Relaxed structures from a DFT study of an N dangling bond (backed by three Ga) near the interface of Si3N4 on the polar faces of Al0.25Ga0.75N

They can include metastable forms and reference structures, such as a clean host or a free molecule. Learned potentials proposed many of the starting structures, and made any amorphous part.

A periodic cell (Al20Ga55H20N146Si50, net moment 1 μB), relaxed in HSE06:
291
Lattice="11.4786 0 0 -0.4415 11.4701 0 -0.3003 -0.2072 23.7841" pbc="T T T"
H 7.313 10.352 0.007
N 10.204 1.202 0.469
N 0.056 6.629 0.528
N 9.179 4.398 0.677
N 6.994 1.982 0.798
N 3.834 2.716 0.829
N 0.755 3.524 0.833
N 6.091 5.024 0.759
N 2.13 8.901 0.84
N 10.577 9.69 0.813
N 4.308 11.079 0.768
N 5.246 8.04 0.893
N 1.643 0.42 0.953
N 3.108 5.805 0.957
N 8.338 7.354 1.027
N 7.478 10.433 0.997
Ga 8.748 2.491 1.241
Ga 10.168 7.865 1.292
Al 9.261 10.97 1.313
Ga 6.54 0.277 1.419
Ga 3.368 0.896 1.434
Al 0.41 1.68 1.352
Ga 5.688 3.189 1.394
Ga 10.956 4.873 1.392
Ga 7.833 5.543 1.438
Al 4.771 6.268 1.448
Ga 1.799 7.051 1.37
Al 0.849 10.194 1.418
Ga 2.583 4.096 1.455
Ga 6.994 8.636 1.484
Ga 3.908 9.33 1.488
N 8.796 2.512 3.249
N 9.234 10.937 3.229
N 0.362 1.756 3.269
N 10.968 4.845 3.304
N 10.111 7.843 3.273
N 0.867 10.076 3.325
N 6.53 0.204 3.366
N 3.498 0.955 3.38
N 5.664 3.319 3.353
N 2.579 4.054 3.401
N 7.828 5.537 3.367
N 4.831 6.327 3.368
N 1.738 7.112 3.366
N 6.951 8.614 3.416
N 3.902 9.32 3.413
Ga 1.691 0.447 3.913
Ga 10.102 1.24 3.938
Ga 7.002 2.012 3.924
Ga 9.209 4.281 3.949
Al 3.046 5.829 3.916
Ga 10.551 9.646 3.922
Ga 3.906 2.754 3.986
Ga 0.807 3.52 3.962
Al 6.088 5.052 3.973
Ga -0.03 6.607 3.984
Ga 8.333 7.344 3.952
Al 5.224 8.079 4
Al 2.144 8.853 3.992
Ga 7.457 10.429 3.954
Ga 4.349 11.142 4.03
N 3.002 5.842 5.844
N 1.697 0.459 5.887
N 10.1 1.225 5.89
N 6.991 1.956 5.896
N 3.898 2.748 5.928
N 0.778 3.542 5.916
N 9.256 4.297 5.898
N 6.109 5.04 5.857
N -0.029 6.557 5.935
N 8.338 7.359 5.895
N 5.198 8.128 5.882
N 2.168 8.85 5.893
N 10.539 9.648 5.874
N 7.426 10.451 5.909
N 4.372 11.127 5.98
Al 6.552 0.209 6.525
Ga 8.765 2.496 6.509
Ga 5.672 3.256 6.53
Ga 2.572 4.05 6.519
Al 10.986 4.8 6.519
Ga 7.877 5.558 6.489
Ga 4.777 6.32 6.51
Al 1.725 7.092 6.486
Ga 10.114 7.871 6.525
Ga 6.981 8.641 6.496
Al 3.9 9.362 6.517
Ga 0.835 10.144 6.542
Ga 9.213 10.913 6.536
Ga 3.456 0.962 6.56
Ga 0.388 1.735 6.553
N 6.54 0.213 8.43
N 10.994 4.788 8.416
N 7.83 5.551 8.427
N 1.728 7.092 8.377
N 6.948 8.623 8.442
N 3.925 9.325 8.408
N 3.426 0.998 8.522
N 0.419 1.698 8.524
N 8.76 2.499 8.451
N 5.634 3.281 8.488
N 2.613 4.006 8.479
N 4.829 6.313 8.47
N 10.107 7.907 8.468
N 0.848 10.187 8.516
N 9.213 10.911 8.489
Ga 9.201 4.308 9.025
Al 6.109 5.031 9.047
Ga -0.037 6.601 9.023
Ga 8.316 7.356 9.013
Al 5.226 8.087 9.025
Ga 10.09 1.232 9.105
Ga 6.983 1.995 9.088
Al 3.899 2.756 9.1
Ga 0.845 3.514 9.127
Ga 3.023 5.813 9.088
Ga 2.156 8.854 9.106
Ga 7.429 10.405 9.081
Ga 4.314 11.13 9.06
Al 1.719 0.45 9.163
Ga 10.561 9.689 9.186
N 9.196 4.31 10.95
N 6.129 4.998 10.942
N -0.018 6.639 10.947
N 8.343 7.378 10.922
N 5.212 8.082 10.914
N 10.069 1.292 11.049
N 3.903 2.763 11
N 2.965 5.84 11.036
N 7.431 10.407 11.045
N 4.267 11.043 11.001
N 1.687 0.448 11.086
N 7.038 1.977 11.06
N 0.82 3.495 11.124
N 2.178 8.804 11.075
N 10.557 9.751 11.207
Ga 10.968 4.863 11.525
Ga 6.466 0.164 11.591
Al 0.354 1.706 11.643
Al 8.787 2.576 11.575
Ga 5.67 3.226 11.626
Ga 7.862 5.617 11.58
Ga 4.783 6.268 11.556
Ga 10.097 7.896 11.604
Ga 6.984 8.591 11.564
Al 3.927 9.261 11.599
Ga 3.476 0.963 11.7
Al 1.668 7.069 11.676
Ga 2.604 4.056 11.781
Ga 9.132 11.024 11.751
Ga 0.942 10.114 11.864
H 0.239 1.507 13.222
H 3.71 1.117 13.284
N 6.097 0.021 13.425
N 8.943 2.942 13.382
N 10.795 5.196 13.454
N 8.076 5.764 13.495
N 5.008 6.1 13.454
N 1.385 7.154 13.549
N 9.984 7.809 13.496
N 6.974 8.272 13.451
N 4.052 8.684 13.553
N 5.569 3.136 13.732
N 2.945 4.279 13.66
N 9.02 0.003 13.808
N 1.567 9.83 13.816
H 6.538 3.392 13.946
H -0.019 4.532 13.877
Si 9.152 4.562 13.929
H 4.258 9.617 13.943
Si 8.389 7.406 14.01
Si 5.484 7.61 14.042
Si -0.222 6.838 14.118
Si 4.545 4.65 14.215
H 0.449 2.648 14.312
Si 2.377 8.345 14.314
H 9.317 10.98 14.36
Si 5.61 1.351 14.454
Si 6.955 11.192 14.49
Si 8.842 1.725 14.567
N 0.552 3.39 15.014
Si 2.171 3.908 15.128
Si 0.894 10.602 15.114
N 7.263 1.389 15.151
N 1.525 0.804 15.382
N 10.67 10.651 15.537
N 9.202 4.315 15.596
N 3.366 2.746 15.708
N 8.457 7.852 15.718
N 4.659 0.477 15.77
N 10.1 1.839 15.768
N 5.683 7.656 15.754
N 6.585 10.18 15.79
N 4.694 4.839 15.947
N -0.396 6.789 15.872
Si 10.614 3.46 16.029
N 2.803 8.049 16.006
Si -0.098 0.808 16.139
Si 3.022 1.185 16.143
H 9.031 5.103 16.205
N 1.938 5.256 16.259
Si 7.029 8.59 16.295
Si 4.367 7.934 16.746
Si 4.529 3.349 16.842
Si 9.797 7.583 16.757
N 1.278 10.021 16.752
Si 5.266 10.87 16.777
H 6.41 2.06 16.926
Si 0.481 5.754 17.012
Si 3.433 5.4 17.057
Si -0.372 10.2 17.157
Si 2.505 9.164 17.447
N 4.237 9.581 17.376
N 11.059 4.219 17.472
N 5.684 2.364 17.58
H 6.802 6.069 17.728
N 2.588 1.362 17.788
N 10.293 8.916 17.799
N -0.148 0.317 17.863
N 6.84 0.125 18.033
N 9.394 6.439 17.958
N 4.047 6.708 17.952
N 7.077 8.771 18.012
N 3.493 4.012 18.061
H 2.027 0.627 18.189
N 0.593 6.751 18.447
H 8.745 2.149 18.521
Si 7.927 6.007 18.676
Si 7.364 10.365 18.733
Si 2.671 2.736 18.796
Si 10.057 3.898 18.911
Si 5.9 1.285 19.009
N 9.648 2.216 18.98
N 8.353 4.438 19.209
Si 10.559 6.525 19.245
N 2.107 8.849 19.184
Si 10.361 0.69 19.277
N 8.972 10.679 19.357
Si 10.099 9.3 19.499
Si 6.5 8.13 19.579
Si 4.27 6.285 19.672
N 4.976 -0.06 19.809
N 1.299 3.036 19.824
Si 1.6 7.27 19.786
N 10.928 4.985 19.94
N 3.813 2.299 19.978
N 5.421 4.912 20.03
N 2.56 5.866 20.124
N 7.494 6.871 20.13
N 4.89 7.933 20.121
N 6.393 2.488 20.225
N 9.881 7.782 20.194
N 6.64 9.759 20.175
Si 7.102 4.056 20.299
N 2.136 0.323 20.357
N -0.028 9.893 20.441
Si 1.715 10.067 20.422
Si 1.125 4.663 20.467
Si 4.891 3.372 20.611
Si 3.768 0.736 20.652
Si 4.781 9.747 20.652
Si 1.127 1.604 20.904
N 10.988 0.94 20.998
H -0.385 10.706 20.956
H 0.147 8.223 21.349
N 0.695 7.365 21.398
Si 8.68 7.385 21.367
N 3.137 9.893 21.518
Si 7.258 10.107 21.773
N 8.368 0.294 22.014
N 7.347 4.323 22.036
N 0.777 4.829 22.181
N 9.545 6.033 22.232
N 8.203 8.771 22.205
N 4.064 0.944 22.329
H 7.561 0.854 22.304
N 4.506 3.646 22.266
N 5.527 10.159 22.253
Si 9.811 1.26 22.374
N 1.666 2.299 22.393
N 10.109 3.038 22.381
H 5.458 6.14 22.392
Si -0.163 6.238 22.491
Si 8.957 4.407 22.691
Si 5.761 4.752 22.788
Si 4.049 10.833 22.803
Si 3.419 2.415 22.892
Si 0.369 3.351 22.894
H 1.897 8.682 23.604
H 10.226 9.477 23.575
H 4.959 7.875 23.657

A periodic cell (Al20Ga55H20N146Si50, charge -1), relaxed in HSE06:
291
Lattice="11.4786 0 0 -0.4415 11.4701 0 -0.3003 -0.2072 23.7841" pbc="T T T"
H 7.36 10.253 0.011
N 10.201 1.196 0.465
N 0.049 6.624 0.533
N 9.176 4.394 0.688
N 6.992 1.969 0.809
N 3.832 2.708 0.836
N 0.754 3.519 0.839
N 6.086 5.01 0.781
N 10.565 9.669 0.828
N 4.306 11.071 0.767
N 5.239 8.029 0.917
N 2.129 8.895 0.851
N 1.637 0.406 0.962
N 3.101 5.801 0.98
N 8.307 7.323 0.952
N 7.482 10.401 1.001
Ga 8.743 2.498 1.241
Ga 10.059 7.833 1.288
Al 9.256 10.951 1.315
Ga 6.556 0.248 1.406
Ga 3.365 0.884 1.434
Al 0.406 1.672 1.351
Ga 5.693 3.185 1.404
Ga 10.947 4.876 1.395
Ga 7.848 5.608 1.447
Ga 1.782 7.047 1.378
Al 0.832 10.174 1.421
Ga 2.579 4.089 1.462
Al 4.771 6.261 1.461
Ga 7.045 8.558 1.487
Ga 3.914 9.317 1.491
N 9.233 10.93 3.237
N 0.36 1.749 3.272
N 8.797 2.501 3.256
N 10.967 4.838 3.312
N 10.123 7.838 3.304
N 0.866 10.071 3.333
N 6.53 0.195 3.364
N 3.495 0.945 3.384
N 5.659 3.306 3.366
N 2.576 4.044 3.412
N 7.821 5.506 3.4
N 4.829 6.317 3.385
N 1.738 7.105 3.379
N 6.94 8.611 3.444
N 3.898 9.314 3.421
Ga 1.687 0.437 3.908
Ga 10.099 1.229 3.937
Ga 7.002 1.999 3.918
Al 3.045 5.822 3.915
Ga 8.332 7.33 3.917
Ga 10.549 9.63 3.923
Ga 7.453 10.411 3.949
Ga 3.904 2.744 3.988
Ga 0.801 3.515 3.961
Ga 9.202 4.275 3.951
Al 6.092 5.041 3.98
Ga -0.035 6.607 3.987
Al 5.226 8.073 4.004
Al 2.142 8.847 3.993
Ga 4.351 11.132 4.025
N 1.696 0.454 5.891
N 10.1 1.219 5.896
N 6.99 1.949 5.901
N 3.895 2.74 5.934
N 0.777 3.535 5.922
N 9.258 4.287 5.91
N 6.102 5.031 5.871
N 2.999 5.834 5.851
N -0.028 6.548 5.948
N 8.336 7.351 5.894
N 5.191 8.12 5.893
N 2.166 8.845 5.901
N 10.538 9.646 5.885
N 7.425 10.448 5.917
N 4.371 11.122 5.984
Al 6.552 0.203 6.523
Ga 8.764 2.49 6.508
Ga 5.67 3.248 6.529
Ga 2.57 4.044 6.516
Al 10.985 4.794 6.521
Ga 7.877 5.555 6.479
Ga 4.774 6.313 6.509
Al 1.722 7.086 6.485
Ga 10.108 7.863 6.515
Ga 6.983 8.632 6.483
Al 3.897 9.356 6.516
Ga 0.831 10.138 6.54
Ga 9.211 10.907 6.534
Ga 3.455 0.954 6.557
Ga 0.387 1.729 6.551
N 6.538 0.209 8.434
N 10.994 4.783 8.422
N 7.828 5.547 8.427
N 1.728 7.089 8.381
N 6.947 8.619 8.441
N 3.923 9.323 8.412
N 3.424 0.993 8.526
N 0.418 1.694 8.528
N 8.758 2.494 8.456
N 5.632 3.275 8.493
N 2.612 4.001 8.483
N 4.826 6.309 8.476
N 10.105 7.903 8.468
N 0.847 10.184 8.52
N 9.212 10.908 8.494
Ga 9.198 4.305 9.021
Al 6.108 5.027 9.043
Ga -0.039 6.598 9.018
Ga 8.314 7.353 9.005
Al 5.225 8.083 9.02
Ga 10.088 1.228 9.103
Ga 6.982 1.991 9.087
Al 3.898 2.751 9.098
Ga 0.844 3.51 9.126
Ga 3.022 5.809 9.086
Ga 2.155 8.851 9.103
Ga 7.427 10.399 9.075
Ga 4.312 11.127 9.058
Al 1.718 0.447 9.162
Ga 10.559 9.684 9.18
N 9.195 4.31 10.95
N 6.128 4.997 10.942
N -0.019 6.638 10.947
N 8.342 7.376 10.919
N 5.212 8.081 10.913
N 3.901 2.761 11.001
N 2.964 5.839 11.037
N 7.43 10.406 11.045
N 4.266 11.042 11.003
N 1.686 0.447 11.088
N 10.068 1.291 11.05
N 7.038 1.976 11.062
N 0.819 3.493 11.127
N 2.177 8.803 11.076
N 10.557 9.749 11.207
Ga 10.967 4.862 11.522
Ga 6.466 0.163 11.59
Al 0.354 1.705 11.642
Al 8.787 2.576 11.573
Ga 5.669 3.226 11.623
Ga 7.861 5.616 11.577
Ga 4.783 6.268 11.553
Ga 10.096 7.895 11.6
Ga 6.983 8.59 11.56
Al 3.926 9.26 11.595
Ga 3.475 0.961 11.7
Al 1.667 7.069 11.675
Ga 9.131 11.022 11.746
Ga 2.603 4.055 11.779
Ga 0.94 10.113 11.863
H 0.239 1.508 13.222
H 3.707 1.117 13.283
N 6.097 0.026 13.425
N 8.943 2.946 13.38
N 6.974 8.274 13.449
N 10.794 5.2 13.453
N 8.075 5.766 13.494
N 5.008 6.104 13.453
N 1.383 7.158 13.549
N 9.983 7.811 13.494
N 4.051 8.687 13.552
N 5.568 3.14 13.732
N 2.944 4.284 13.658
N 9.02 0.006 13.808
N 1.566 9.833 13.818
H 6.538 3.396 13.944
H -0.021 4.535 13.876
Si 9.151 4.565 13.928
H 4.258 9.62 13.941
Si 8.389 7.409 14.009
Si 5.483 7.614 14.041
Si -0.223 6.841 14.118
Si 4.544 4.655 14.214
H 0.451 2.652 14.31
Si 2.376 8.349 14.315
H 9.317 10.984 14.361
Si 5.611 1.356 14.455
Si 6.955 11.197 14.49
Si 8.844 1.728 14.566
N 0.553 3.395 15.011
N 7.264 1.394 15.148
Si 2.171 3.915 15.127
Si 0.894 10.606 15.116
N 1.527 0.808 15.381
N 10.671 10.658 15.538
N 9.201 4.318 15.595
N 3.365 2.752 15.705
N 8.457 7.856 15.717
N 4.66 0.485 15.768
N 10.103 1.843 15.763
N 5.683 7.663 15.752
N 6.585 10.185 15.789
N 4.692 4.847 15.945
N -0.397 6.795 15.87
Si 10.615 3.465 16.028
N 2.803 8.053 16.004
Si -0.096 0.814 16.14
Si 3.023 1.191 16.143
H 9.03 5.105 16.205
N 1.938 5.263 16.254
Si 7.03 8.595 16.296
Si 4.368 7.94 16.747
Si 4.527 3.358 16.84
Si 9.797 7.589 16.76
N 1.277 10.024 16.752
Si 5.266 10.879 16.779
H 6.411 2.072 16.926
Si 0.483 5.76 17.012
Si 3.431 5.408 17.058
Si -0.373 10.207 17.161
N 4.236 9.588 17.371
N 11.061 4.225 17.467
Si 2.504 9.168 17.45
N 5.683 2.377 17.576
H 6.807 6.084 17.748
N 2.591 1.37 17.787
N 10.289 8.924 17.798
N -0.144 0.328 17.861
N 6.834 0.139 18.026
N 9.398 6.441 17.958
N 4.048 6.716 17.951
N 7.079 8.781 18.009
N 3.49 4.018 18.057
H 2.037 0.633 18.195
N 0.601 6.759 18.441
H 8.722 2.164 18.568
Si 7.934 6.023 18.696
Si 7.36 10.379 18.725
Si 2.676 2.742 18.8
Si 10.06 3.907 18.912
Si 5.892 1.3 19.01
N 9.65 2.226 18.971
N 8.358 4.451 19.221
Si 10.57 6.527 19.243
N 2.107 8.855 19.183
Si 10.361 0.7 19.279
N 8.97 10.692 19.341
Si 10.093 9.307 19.506
Si 6.507 8.146 19.587
Si 4.277 6.295 19.676
N 4.972 -0.047 19.801
N 1.307 3.041 19.827
Si 1.602 7.275 19.791
N 10.943 4.987 19.93
N 3.825 2.306 19.973
N 5.423 4.921 20.027
N 2.566 5.873 20.123
N 7.505 6.895 20.143
N 4.894 7.943 20.117
N 6.398 2.5 20.223
N 9.899 7.782 20.185
N 6.628 9.784 20.163
Si 7.108 4.069 20.314
N 2.137 0.333 20.355
N -0.029 9.906 20.434
Si 1.716 10.076 20.423
Si 1.131 4.668 20.473
Si 4.895 3.384 20.619
Si 4.786 9.764 20.649
Si 3.769 0.744 20.656
Si 1.126 1.611 20.908
N 10.988 0.95 20.995
H -0.386 10.713 20.958
N 0.704 7.369 21.401
Si 8.703 7.42 21.381
H 0.15 8.223 21.351
N 3.14 9.904 21.511
Si 7.274 10.155 21.752
N 8.356 0.347 21.988
N 7.347 4.33 22.045
N 8.283 8.871 22.122
N 0.786 4.833 22.183
N 9.563 6.038 22.208
N 5.534 10.18 22.241
N 4.065 0.949 22.331
H 7.551 0.905 22.285
N 4.509 3.649 22.272
Si 9.807 1.28 22.38
N 1.668 2.302 22.396
N 10.115 3.052 22.383
H 5.451 6.135 22.406
Si -0.161 6.24 22.504
Si 8.957 4.431 22.708
Si 5.767 4.755 22.818
Si 4.054 10.837 22.805
Si 3.422 2.418 22.901
Si 0.369 3.357 22.9
H 1.893 8.672 23.615
H 10.196 9.451 23.59
H 4.968 7.852 23.682

A periodic cell (Al20Ga55H20N146Si50, charge +1), relaxed in HSE06:
291
Lattice="11.4786 0 0 -0.4415 11.4701 0 -0.3003 -0.2072 23.7841" pbc="T T T"
H 7.278 10.369 0.01
N 10.205 1.205 0.467
N 0.05 6.634 0.521
N 9.179 4.404 0.675
N 6.995 1.981 0.787
N 3.837 2.718 0.829
N 0.755 3.526 0.833
N 6.092 5.029 0.756
N 2.131 8.904 0.839
N 10.577 9.696 0.812
N 4.307 11.081 0.771
N 8.333 7.379 0.921
N 5.244 8.042 0.893
N 1.644 0.423 0.96
N 3.101 5.807 0.965
N 7.477 10.434 0.994
Ga 8.742 2.5 1.248
Ga 10.135 7.868 1.281
Al 9.259 10.973 1.313
Ga 6.541 0.281 1.43
Ga 3.372 0.899 1.442
Al 0.406 1.685 1.358
Ga 5.695 3.195 1.395
Ga 10.953 4.877 1.392
Ga 7.843 5.594 1.409
Al 4.775 6.273 1.447
Ga 1.789 7.061 1.375
Al 0.847 10.19 1.422
Ga 2.581 4.09 1.459
Ga 7.011 8.621 1.473
Ga 3.91 9.33 1.492
N 8.795 2.516 3.248
N 9.232 10.941 3.226
N 0.362 1.758 3.269
N 10.968 4.848 3.301
N 7.828 5.548 3.349
N 10.11 7.848 3.269
N 0.867 10.08 3.324
N 6.529 0.209 3.369
N 3.496 0.958 3.383
N 5.665 3.322 3.35
N 2.579 4.058 3.401
N 4.826 6.329 3.363
N 1.739 7.113 3.364
N 6.951 8.617 3.411
N 3.901 9.324 3.414
Ga 1.69 0.45 3.92
Ga 10.1 1.243 3.939
Ga 7.001 2.015 3.929
Ga 9.206 4.29 3.941
Al 3.045 5.831 3.921
Ga 8.333 7.349 3.945
Ga 10.549 9.651 3.921
Ga 3.909 2.757 3.989
Ga 0.806 3.523 3.963
Al 6.09 5.057 3.964
Ga -0.032 6.611 3.981
Al 5.223 8.082 3.997
Al 2.144 8.857 3.994
Ga 7.456 10.431 3.953
Ga 4.348 11.144 4.034
N 3.002 5.844 5.845
N 1.697 0.461 5.89
N 10.1 1.228 5.889
N 6.991 1.959 5.898
N 3.898 2.751 5.929
N 0.778 3.545 5.917
N 9.254 4.301 5.891
N 6.111 5.043 5.85
N -0.029 6.561 5.932
N 8.338 7.362 5.891
N 5.198 8.129 5.88
N 2.168 8.852 5.894
N 10.538 9.651 5.872
N 7.426 10.453 5.907
N 4.371 11.129 5.982
Al 6.552 0.211 6.525
Ga 8.765 2.5 6.508
Ga 5.672 3.26 6.529
Ga 2.572 4.052 6.52
Al 10.985 4.803 6.516
Ga 7.877 5.562 6.486
Ga 4.779 6.322 6.508
Al 1.724 7.094 6.487
Ga 10.112 7.874 6.522
Ga 6.981 8.642 6.494
Al 3.9 9.363 6.517
Ga 0.834 10.145 6.543
Ga 9.212 10.915 6.534
Ga 3.456 0.964 6.562
Ga 0.387 1.738 6.554
N 6.541 0.213 8.431
N 10.993 4.789 8.414
N 7.83 5.553 8.426
N 1.728 7.092 8.379
N 6.948 8.623 8.441
N 3.925 9.325 8.409
N 3.426 0.999 8.525
N 0.419 1.699 8.526
N 8.76 2.501 8.451
N 5.634 3.282 8.489
N 2.613 4.006 8.482
N 4.829 6.313 8.47
N 10.106 7.908 8.467
N 0.848 10.188 8.517
N 9.214 10.912 8.488
Ga 9.2 4.309 9.023
Al 6.11 5.032 9.044
Ga -0.039 6.602 9.021
Ga 8.315 7.357 9.011
Al 5.226 8.087 9.023
Ga 10.09 1.233 9.103
Ga 6.984 1.995 9.084
Al 3.9 2.756 9.098
Ga 0.843 3.515 9.124
Ga 3.023 5.813 9.085
Ga 2.156 8.855 9.103
Ga 7.43 10.404 9.077
Ga 4.314 11.13 9.057
Al 1.719 0.451 9.163
Ga 10.56 9.69 9.181
N 6.13 4.998 10.943
N -0.019 6.639 10.948
N 8.343 7.377 10.923
N 5.213 8.08 10.915
N 10.07 1.292 11.05
N 3.903 2.762 11.004
N 9.195 4.309 10.951
N 2.966 5.837 11.041
N 7.433 10.405 11.043
N 4.268 11.042 11.002
N 1.689 0.449 11.091
N 7.039 1.975 11.06
N 0.821 3.496 11.127
N 2.178 8.801 11.076
N 10.558 9.749 11.206
Ga 10.966 4.863 11.522
Ga 6.469 0.16 11.586
Al 0.354 1.707 11.644
Al 8.787 2.575 11.574
Ga 5.674 3.225 11.616
Ga 7.864 5.616 11.576
Ga 4.786 6.268 11.551
Ga 10.097 7.896 11.601
Ga 6.985 8.591 11.561
Al 3.926 9.259 11.594
Ga 3.479 0.959 11.699
Al 1.666 7.069 11.672
Ga 9.133 11.023 11.744
Ga 2.605 4.052 11.767
Ga 0.94 10.113 11.856
H 0.24 1.523 13.227
H 3.73 1.12 13.286
N 6.103 0.009 13.422
N 8.938 2.941 13.385
N 10.789 5.195 13.455
N 8.07 5.764 13.497
N 5.005 6.095 13.458
N 9.983 7.806 13.498
N 6.972 8.272 13.454
N 1.388 7.141 13.554
N 4.05 8.678 13.556
N 5.573 3.131 13.739
N 2.957 4.272 13.673
N 9.024 -0.001 13.808
N 1.562 9.819 13.818
H 6.547 3.38 13.944
H -0.027 4.529 13.874
Si 9.147 4.56 13.93
H 4.257 9.613 13.942
Si 8.387 7.405 14.011
Si 5.482 7.613 14.043
Si -0.225 6.833 14.119
Si 4.57 4.642 14.225
H 0.449 2.656 14.314
Si 2.377 8.34 14.315
Si 5.618 1.34 14.442
H 9.321 10.976 14.357
Si 6.961 11.183 14.488
Si 8.842 1.719 14.565
N 0.548 3.396 15.021
Si 2.156 3.924 15.145
Si 0.891 10.596 15.113
N 7.263 1.38 15.151
N 1.524 0.8 15.378
N 10.669 10.649 15.541
N 9.197 4.318 15.6
N 3.347 2.762 15.72
N 8.456 7.85 15.722
N 4.659 0.484 15.764
N 10.099 1.839 15.771
N 5.683 7.652 15.757
N 6.586 10.177 15.793
N -0.397 6.789 15.876
Si 10.607 3.461 16.035
N 4.704 4.837 15.955
N 2.803 8.046 16.01
Si -0.101 0.807 16.137
Si 3.023 1.18 16.131
H 9.025 5.109 16.202
N 1.939 5.266 16.269
Si 7.028 8.587 16.297
Si 4.369 7.935 16.748
Si 4.538 3.35 16.849
Si 9.796 7.584 16.759
N 1.278 10.022 16.754
Si 5.268 10.873 16.774
H 6.411 2.053 16.924
Si 0.476 5.758 17.018
Si 3.438 5.403 17.063
Si -0.37 10.199 17.16
Si 2.506 9.166 17.447
N 4.237 9.584 17.373
N 11.057 4.222 17.478
N 5.684 2.354 17.579
H 6.801 6.068 17.728
N 2.588 1.361 17.779
N 10.296 8.914 17.805
N -0.146 0.317 17.866
N 6.839 0.12 18.038
N 9.395 6.446 17.97
N 4.053 6.709 17.956
N 7.077 8.768 18.017
N 3.494 4.008 18.06
H 1.995 0.637 18.158
H 8.744 2.146 18.531
N 0.591 6.751 18.455
Si 7.926 6.001 18.674
Si 7.367 10.363 18.737
Si 2.673 2.729 18.796
Si 10.054 3.896 18.914
Si 5.897 1.279 19.014
N 9.649 2.215 18.985
N 8.355 4.436 19.211
N 2.111 8.848 19.186
Si 10.365 0.691 19.282
Si 10.559 6.532 19.255
N 8.974 10.68 19.366
Si 10.099 9.304 19.5
Si 6.501 8.128 19.58
Si 4.274 6.282 19.674
N 4.98 -0.073 19.816
N 1.307 3.035 19.827
Si 1.605 7.269 19.788
N 10.933 4.988 19.944
N 3.827 2.287 19.963
N 5.423 4.906 20.02
N 2.564 5.863 20.124
N 7.486 6.861 20.135
N 4.892 7.932 20.125
N 6.397 2.483 20.224
N 9.861 7.789 20.204
N 6.656 9.751 20.186
Si 7.106 4.048 20.3
N 2.138 0.321 20.352
N -0.028 9.887 20.447
Si 1.716 10.066 20.423
Si 1.139 4.662 20.471
Si 4.893 3.368 20.609
Si 3.771 0.73 20.651
Si 4.771 9.736 20.656
Si 1.129 1.599 20.907
N 10.99 0.934 21.001
H -0.383 10.701 20.962
Si 8.671 7.342 21.371
N 0.691 7.36 21.391
H 0.155 8.227 21.353
N 3.135 9.888 21.523
Si 7.235 10.126 21.784
N 8.367 0.289 22.027
N 7.348 4.321 22.032
N 0.784 4.826 22.181
N 9.555 6.014 22.218
N 8.195 8.755 22.216
N 4.065 0.942 22.327
N 4.504 3.645 22.261
N 5.522 10.152 22.257
H 7.573 0.84 22.373
Si 9.817 1.257 22.384
N 1.668 2.294 22.394
N 10.113 3.034 22.376
H 5.458 6.136 22.38
Si -0.152 6.235 22.497
Si 8.956 4.389 22.695
Si 5.761 4.752 22.789
Si 4.041 10.834 22.811
Si 3.422 2.414 22.895
Si 0.371 3.347 22.896
H 1.9 8.685 23.604
H 10.245 9.488 23.574
H 4.956 7.874 23.658
